Relaxed structures: Pm-3m LaPd3(110) on I4/mmm La2O2Te(103)

3 cells of LaPd3(110) on 2 of La2O2Te(103), with [001] along [010]; the film is strained by +1.3% and −1.7% in the plane and +0.5% along its normal. The learned potential PET-MAD placed the film on the substrate, for up to three pairs of terminations. DFT then relaxed up to 6 Å on each side of the interface, with the rest of the substrate held and the rest of the film rigid, and the same atoms of each slab alone.

The strained slab of Pm-3m LaPd3(110) alone (12 La and 36 Pd atoms), relaxed in r2SCAN+rVV10:
48
Lattice="4.113 0 0 0 17.9745 0 0 0 24" pbc="T T F"
Pd 0.017 1.526 6.922
Pd 0.017 4.279 6.921
Pd 0.017 7.516 6.923
Pd 0.017 10.27 6.922
Pd 0.017 13.508 6.923
Pd 0.018 16.262 6.921
La 2.073 5.897 8.043
La 2.073 11.888 8.043
La 2.073 17.88 8.043
Pd 2.074 2.901 8.22
Pd 2.074 8.893 8.22
Pd 2.074 14.884 8.22
Pd 0.016 1.37 9.685
Pd 0.017 4.43 9.684
Pd 0.016 7.361 9.685
Pd 0.016 10.422 9.684
Pd 0.016 13.353 9.685
Pd 0.017 16.413 9.684
La 2.073 2.898 11.113
Pd 2.073 5.894 11.117
La 2.073 8.89 11.113
Pd 2.073 11.886 11.117
La 2.073 14.882 11.113
Pd 2.073 17.878 11.116
Pd 0.015 1.406 12.598
Pd 0.017 4.388 12.595
Pd 0.015 7.398 12.598
Pd 0.017 10.379 12.595
Pd 0.015 13.389 12.598
Pd 0.017 16.37 12.595
La 2.07 5.894 14.04
La 2.07 11.885 14.04
La 2.07 17.877 14.04
Pd 2.077 2.9 14.144
Pd 2.077 8.891 14.144
Pd 2.077 14.883 14.144
Pd 0.02 1.464 15.626
Pd 0.019 4.335 15.627
Pd 0.02 7.456 15.626
Pd 0.019 10.327 15.627
Pd 0.02 13.447 15.626
Pd 0.019 16.318 15.627
Pd 2.074 5.895 16.836
Pd 2.074 11.886 16.836
Pd 2.074 17.878 16.836
La 2.077 2.909 17.062
La 2.077 8.9 17.062
La 2.077 14.892 17.062

The interface (40 La, 28 O, 36 Pd and 14 Te atoms), relaxed in r2SCAN+rVV10:
118
Lattice="4.113 0 0 0 17.9745 0 0 0 46.08" pbc="T T F"
O 2.058 4.047 7.071
O 0.001 13.034 7.071
La 2.054 1.771 7.741
Te 2.05 7.929 7.737
La 4.11 10.758 7.741
Te 4.106 16.917 7.737
La 4.107 4.905 7.771
La 2.051 13.893 7.771
O 4.112 2.67 8.486
O 2.056 11.657 8.486
O 2.057 1.33 9.999
O 0.001 10.317 9.999
La 4.111 7.998 10.606
La 2.054 16.985 10.606
Te 2.057 5.098 10.681
Te 0 14.085 10.681
La 4.112 2.172 10.837
La 2.055 11.16 10.837
O 2.056 8.901 11.463
O 0 17.889 11.463
O 0 7.506 12.942
O 2.057 16.493 12.942
La 0 5.225 13.616
La 2.057 14.212 13.616
Te 2.057 2.307 13.689
Te 0 11.294 13.689
La 2.057 8.375 13.762
La 0 17.363 13.762
O 2.057 6.094 14.437
O 0 15.082 14.437
O 0 4.683 15.932
O 2.057 13.67 15.932
La 0 2.402 16.607
La 2.057 11.389 16.607
Te 0 8.47 16.68
Te 2.057 17.458 16.68
La 2.057 5.552 16.753
La 0 14.539 16.753
O 2.057 3.271 17.428
O 0 12.258 17.428
O 0 1.859 18.923
O 2.057 10.846 18.923
La 2.057 8.565 19.598
La 0 17.553 19.598
La 2.057 2.728 19.744
Te 0 5.647 19.671
La 0 11.716 19.744
Te 2.057 14.634 19.671
O 2.057 0.447 20.419
O 0 9.435 20.419
O 2.056 8.023 21.943
O 0 17.055 21.899
La 0 14.734 22.499
Te 0 2.821 22.702
La 2.056 5.764 22.666
Te 2.056 11.788 22.65
La 2.057 17.913 22.714
La 0 8.9 22.766
O 2.056 15.64 23.277
O 0 6.625 23.482
O 0 14.316 24.79
O 2.056 5.15 24.978
La 2.056 2.875 25.555
La 0 12.035 25.59
La 2.056 15.194 25.574
Te 4.112 0.002 25.843
Te 2.056 9.072 25.775
La 4.112 6.044 25.853
O 2.056 12.875 25.969
O 4.112 3.691 26.493
Pd 2.055 0.763 27.722
Pd 2.055 7.31 27.803
Pd 2.055 13.339 28.033
La 4.112 3.172 28.855
La 4.111 9.275 28.871
La 4.111 15.277 29.079
Pd 4.111 0.177 29.247
Pd 4.111 6.171 29.162
Pd 4.111 12.112 29.228
Pd 2.055 4.665 30.423
Pd 2.054 1.762 30.463
Pd 2.054 7.731 30.515
Pd 2.055 10.621 30.496
Pd 2.054 13.777 30.617
Pd 2.054 16.688 30.561
Pd 4.111 3.228 31.947
Pd 4.111 9.181 31.946
La 4.111 6.199 32.028
Pd 4.111 15.209 32.012
La 4.111 0.244 32.071
La 4.111 12.174 32.053
Pd 2.054 1.707 33.493
Pd 2.055 4.7 33.492
Pd 2.054 7.699 33.493
Pd 2.055 10.691 33.492
Pd 2.054 13.69 33.493
Pd 2.055 16.683 33.492
La 4.111 3.198 34.945
La 4.111 9.189 34.945
La 4.111 15.181 34.945
Pd 0.001 0.221 35.014
Pd 0.001 6.213 35.014
Pd 0.001 12.204 35.014
Pd 2.055 4.763 36.392
Pd 2.055 10.755 36.392
Pd 2.055 16.746 36.392
Pd 2.055 1.62 36.479
Pd 2.055 7.611 36.479
Pd 2.055 13.603 36.479
Pd 4.111 3.098 37.752
Pd 4.111 9.089 37.752
Pd 4.111 15.081 37.752
La 0 0.192 38.112
La 0 6.183 38.112
La 0 12.175 38.112
Pd 2.054 4.238 39.041
Pd 2.054 10.229 39.041
Pd 2.054 16.221 39.041

The strained slab of Pm-3m LaPd3(110) alone (12 La and 36 Pd atoms), relaxed in r2SCAN+rVV10:
48
Lattice="4.113 0 0 0 17.9745 0 0 0 25.6" pbc="T T F"
Pd 2.054 1.334 7.266
Pd 2.054 7.326 7.266
Pd 2.054 13.317 7.266
La 4.112 3.243 8.202
La 4.112 9.234 8.202
La 4.112 15.226 8.202
Pd 4.11 0.146 8.527
Pd 4.11 6.138 8.527
Pd 4.11 12.129 8.527
Pd 2.054 4.655 9.802
Pd 2.054 10.647 9.802
Pd 2.054 16.638 9.802
Pd 2.054 1.777 9.894
Pd 2.054 7.769 9.894
Pd 2.054 13.76 9.894
Pd 4.11 3.233 11.27
Pd 4.11 9.225 11.27
Pd 4.11 15.216 11.27
La 4.11 0.225 11.358
La 4.11 6.217 11.358
La 4.11 12.208 11.358
Pd 2.053 1.725 12.8
Pd 2.054 4.718 12.799
Pd 2.053 7.717 12.8
Pd 2.054 10.71 12.799
Pd 2.053 13.709 12.8
Pd 2.054 16.701 12.799
Pd 0 0.239 14.321
La 4.111 3.216 14.252
Pd 0 6.231 14.321
La 4.111 9.207 14.252
Pd 0 12.222 14.321
La 4.111 15.199 14.252
Pd 2.054 4.782 15.7
Pd 2.054 10.773 15.7
Pd 2.054 16.765 15.7
Pd 2.055 1.638 15.786
Pd 2.055 7.63 15.786
Pd 2.055 13.621 15.786
Pd 4.111 3.116 17.059
Pd 4.111 9.108 17.059
Pd 4.111 15.099 17.059
La 4.112 0.21 17.419
La 4.112 6.202 17.419
La 4.112 12.193 17.419
Pd 2.053 4.256 18.349
Pd 2.053 10.247 18.349
Pd 2.053 16.239 18.349

The interface (40 La, 28 O, 36 Pd and 14 Te atoms), relaxed in r2SCAN+rVV10:
118
Lattice="4.113 0 0 0 17.9745 0 0 0 44.8" pbc="T T F"
O 2.058 4.047 6.654
O 0.001 13.034 6.654
La 2.054 1.771 7.324
Te 2.05 7.929 7.32
La 4.11 10.758 7.324
Te 4.106 16.917 7.32
La 4.107 4.905 7.354
La 2.051 13.893 7.354
O 4.112 2.67 8.069
O 2.056 11.657 8.069
O 2.057 1.33 9.582
O 0.001 10.317 9.582
La 4.111 7.998 10.189
La 2.054 16.985 10.189
Te 2.057 5.098 10.264
Te 0 14.085 10.264
La 4.112 2.172 10.42
La 2.055 11.16 10.42
O 2.056 8.901 11.046
O 0 17.889 11.046
O 0 7.506 12.524
O 2.057 16.493 12.524
La 0 5.225 13.199
La 2.057 14.212 13.199
Te 2.057 2.307 13.272
La 2.057 8.375 13.345
Te 0 11.294 13.272
La 0 17.363 13.345
O 2.057 6.094 14.02
O 0 15.082 14.02
O 0 4.683 15.515
O 2.057 13.67 15.515
La 0 2.402 16.19
La 2.057 11.389 16.19
La 2.057 5.552 16.336
Te 0 8.47 16.263
La 0 14.539 16.336
Te 2.057 17.458 16.263
O 2.057 3.271 17.011
O 0 12.258 17.011
O 0 1.859 18.506
O 2.057 10.846 18.506
La 2.057 8.565 19.181
La 0 17.553 19.181
La 2.057 2.728 19.327
Te 0 5.647 19.254
La 0 11.716 19.327
Te 2.057 14.634 19.254
O 2.057 0.447 20.002
O 0 9.435 20.002
O 2.059 8.002 21.478
O 4.11 17.033 21.511
La 2.062 5.718 22.202
Te 2.054 11.798 22.163
La 4.109 14.77 22.151
La 0.002 8.873 22.283
Te 0.006 2.835 22.372
La 2.053 17.895 22.374
O 0.006 6.623 22.952
O 2.052 15.578 22.995
O 4.107 14.064 24.448
O 2.071 5.363 24.578
La 4.104 11.789 24.883
Te 2.052 9.052 25.219
La 0.007 6.359 25.291
La 2.052 14.86 25.331
Te 4.092 17.86 25.276
La 2.097 3.139 25.4
O 2.049 12.473 25.799
O 0.028 4.159 26.061
Pd 2.012 8.174 27.922
La 2.027 11.368 28.006
La 2.01 17.522 28.013
La 1.992 5.311 28.219
Pd 2.008 14.544 28.192
Pd 2.002 2.421 28.311
Pd 4.073 9.89 29.442
Pd 4.071 12.885 29.396
Pd 4.064 6.873 29.476
Pd 4.064 15.96 29.488
Pd 4.062 0.913 29.566
Pd 4.056 3.893 29.629
Pd 2.005 5.415 31.045
La 2.01 8.41 31.017
Pd 2.012 11.408 30.965
Pd 2.007 17.38 30.99
La 2.01 14.398 31.071
La 2.005 2.388 31.187
Pd 4.063 0.863 32.518
Pd 4.063 3.945 32.53
Pd 4.065 6.921 32.488
Pd 4.066 9.914 32.468
Pd 4.066 12.875 32.466
Pd 4.065 15.898 32.487
Pd 2.01 2.411 33.981
La 2.007 5.405 34.034
Pd 2.01 8.403 33.981
La 2.007 11.397 34.034
Pd 2.01 14.394 33.981
La 2.007 17.388 34.034
Pd 4.066 0.97 35.403
Pd 4.064 3.852 35.404
Pd 4.066 6.962 35.403
Pd 4.064 9.844 35.404
Pd 4.066 12.953 35.403
Pd 4.064 15.835 35.404
Pd 2.01 5.413 36.9
Pd 2.01 11.404 36.9
Pd 2.01 17.396 36.9
La 2.007 2.416 37.11
La 2.007 8.408 37.11
La 2.007 14.399 37.11
Pd 4.066 0.803 38.173
Pd 4.065 4.03 38.171
Pd 4.066 6.795 38.173
Pd 4.065 10.021 38.171
Pd 4.066 12.786 38.173
Pd 4.065 16.013 38.171

The strained slab of Pm-3m LaPd3(110) alone (12 La and 36 Pd atoms), relaxed in r2SCAN+rVV10:
48
Lattice="4.113 0 0 0 17.9745 0 0 0 24" pbc="T T F"
La 2.008 5.408 6.984
La 2.009 11.401 6.985
La 2.009 17.392 6.984
Pd 2.009 2.412 7.15
Pd 2.008 8.404 7.15
Pd 2.009 14.394 7.15
Pd 4.065 0.881 8.366
Pd 4.065 3.943 8.367
Pd 4.065 6.872 8.365
Pd 4.065 9.935 8.367
Pd 4.065 12.864 8.366
Pd 4.065 15.926 8.366
Pd 2.008 5.406 9.867
Pd 2.008 11.398 9.868
Pd 2.008 17.389 9.867
La 2.009 2.411 9.983
La 2.008 8.402 9.982
La 2.009 14.394 9.983
Pd 4.065 0.891 11.379
Pd 4.065 3.929 11.378
Pd 4.065 6.883 11.379
Pd 4.065 9.92 11.378
Pd 4.065 12.874 11.379
Pd 4.065 15.912 11.378
Pd 2.009 2.41 12.865
La 2.007 5.404 12.918
Pd 2.009 8.401 12.865
La 2.007 11.395 12.918
Pd 2.009 14.393 12.865
La 2.007 17.387 12.918
Pd 4.066 0.969 14.287
Pd 4.064 3.85 14.288
Pd 4.066 6.96 14.287
Pd 4.064 9.842 14.288
Pd 4.066 12.952 14.287
Pd 4.064 15.833 14.288
Pd 2.01 5.411 15.784
Pd 2.01 11.402 15.784
Pd 2.01 17.394 15.784
La 2.007 2.414 15.994
La 2.007 8.406 15.994
La 2.007 14.397 15.994
Pd 4.066 0.802 17.057
Pd 4.065 4.028 17.055
Pd 4.066 6.793 17.057
Pd 4.065 10.02 17.055
Pd 4.066 12.784 17.057
Pd 4.065 16.011 17.055
